Relaxed structures from a DFT study of these cases:
- the reaction Mg(Me2amd)* + H(Me2amd)(g) → Mg(Me2amd)2* + H* (on O) (Me2amd = N,N'-dimethylacetamidinate) at a top Mg atom (originally bonded to 5 O) on bare MgO(100)
- the reaction Mg(Me2amd)2* + 2 H* (on O) → Mg vacancy holding 2 H + Mg(Me2amd)2(g) (Me2amd = N,N'-dimethylacetamidinate) at a top Mg atom (originally bonded to 5 O) on bare MgO(100)
- the reaction Mg* + 2 H(Me2amd)(g) → Mg vacancy holding 2 H + Mg(Me2amd)2(g) (Me2amd = N,N'-dimethylacetamidinate) at a top Mg atom (originally bonded to 5 O) on bare MgO(100)
- the etch reaction MgO(s) + 2 H(Me2amd)(g) → Mg(Me2amd)2(g) + H2O(g) (Me2amd = N,N'-dimethylacetamidinate) of bulk MgO (Fm-3m)
- a top Mg atom (originally bonded to 5 O) carrying 1 Me2amd (the surface has 1 H on its O atoms; Me2amd = N,N'-dimethylacetamidinate) on bare MgO(100)
- a top Mg atom (originally bonded to 5 O) carrying 2 Me2amd (the surface has 2 H on its O atoms; Me2amd = N,N'-dimethylacetamidinate) on bare MgO(100)

They can include metastable forms and reference structures, such as a clean host or a free molecule. Learned potentials proposed many of the starting structures, and made any amorphous part.

A slab (C8H20Mg48N4O48), relaxed in r2SCAN+rVV10 with the first 32 atoms held:
128
Lattice="11.8655 0 0 0 11.8655 0 0 0 25" pbc="T T F"
O 1.464 1.476 6
O 4.431 1.476 6
O 7.397 1.476 6
O 10.364 1.476 6
Mg 2.948 2.96 6.04
Mg 5.915 2.96 6.04
Mg 8.881 2.96 6.04
Mg 11.847 2.96 6.04
O 1.464 4.442 6
O 4.431 4.442 6
O 7.397 4.442 6
O 10.364 4.442 6
Mg 2.948 5.926 6.04
Mg 5.915 5.926 6.04
Mg 8.881 5.926 6.04
Mg 11.847 5.926 6.04
O 1.464 7.408 6
O 4.431 7.408 6
O 7.397 7.408 6
O 10.364 7.408 6
Mg 2.948 8.892 6.04
Mg 5.915 8.892 6.04
Mg 8.881 8.892 6.04
Mg 11.847 8.892 6.04
O 1.464 10.375 6
O 4.431 10.375 6
O 7.397 10.375 6
O 10.364 10.375 6
Mg 2.948 11.859 6.04
Mg 5.915 11.859 6.04
Mg 8.881 11.859 6.04
Mg 11.847 11.859 6.04
O 2.961 0.009 8.14
Mg 1.456 1.47 8.103
Mg 4.472 1.512 8.089
Mg 10.342 1.478 8.123
O 2.945 2.963 8.138
O 5.891 2.958 8.05
O 11.857 2.954 8.113
Mg 4.482 4.409 8.118
Mg 10.33 4.436 8.133
Mg 1.451 4.452 8.101
O 2.952 5.917 8.141
O 8.882 5.93 8.132
O 11.857 5.935 8.111
Mg 1.457 7.417 8.104
Mg 4.436 7.406 8.118
Mg 7.412 7.393 8.125
Mg 10.358 7.402 8.112
O 2.946 8.902 8.119
O 5.911 8.897 8.115
O 8.893 8.89 8.109
O 11.854 8.894 8.116
Mg 1.461 10.374 8.106
Mg 4.44 10.385 8.111
Mg 7.416 10.375 8.101
Mg 10.366 10.374 8.106
O 8.896 11.84 8.109
O 5.904 11.855 8.135
O 11.862 11.852 8.115
Mg 7.363 1.521 8.193
O 8.868 2.955 8.161
Mg 7.357 4.402 8.218
O 5.899 5.925 8.17
O 10.405 1.452 10.225
Mg 2.82 2.97 10.156
Mg 11.797 2.964 10.177
O 10.4 4.446 10.206
O 1.444 4.455 10.248
Mg 11.829 5.922 10.176
Mg 2.88 6.006 10.192
O 1.452 7.428 10.248
O 4.407 7.444 10.224
O 10.383 7.421 10.238
O 7.416 7.459 10.234
Mg 2.95 8.906 10.185
Mg 5.927 8.906 10.178
Mg 8.89 8.888 10.182
Mg 11.842 8.893 10.191
O 7.417 10.328 10.229
O 1.468 10.371 10.243
O 10.381 10.365 10.24
Mg 2.914 11.807 10.192
Mg 6.026 11.796 10.188
Mg 8.913 11.831 10.187
Mg 11.842 11.855 10.186
O 7.456 1.332 10.264
O 1.484 1.463 10.251
O 4.379 1.497 10.281
Mg 8.827 2.894 10.309
O 4.27 4.498 10.3
O 7.446 4.566 10.314
Mg 8.937 5.94 10.264
Mg 5.955 6.04 10.274
O 4.44 10.409 10.259
H 5.173 2.027 10.468
H 4.771 4.112 11.043
Mg 7.223 4.339 12.22
N 5.772 5.929 12.625
N 8.828 3.054 12.657
H 6.596 7.822 12.668
H 8.319 1.06 12.806
H 10.061 1.317 12.823
N 5.314 3.746 12.889
N 9.017 5.291 12.9
H 4.844 7.827 12.905
H 10.647 6.667 12.954
H 5.005 1.712 13.126
H 3.508 2.637 13.139
C 9.541 4.095 13.119
C 5.77 7.286 13.141
C 9.104 1.725 13.172
C 5.029 5.004 13.232
H 9.049 7.336 13.233
C 9.676 6.465 13.428
C 4.562 2.651 13.458
H 11.284 2.938 13.629
H 11.548 4.694 13.571
C 10.843 3.909 13.848
H 3.091 4.691 14.086
C 3.959 5.335 14.233
H 3.648 6.375 14.159
H 5.927 7.327 14.225
H 9.093 1.69 14.269
H 9.838 6.41 14.512
H 4.564 2.652 14.556
H 10.694 3.973 14.929
H 4.32 5.16 15.25
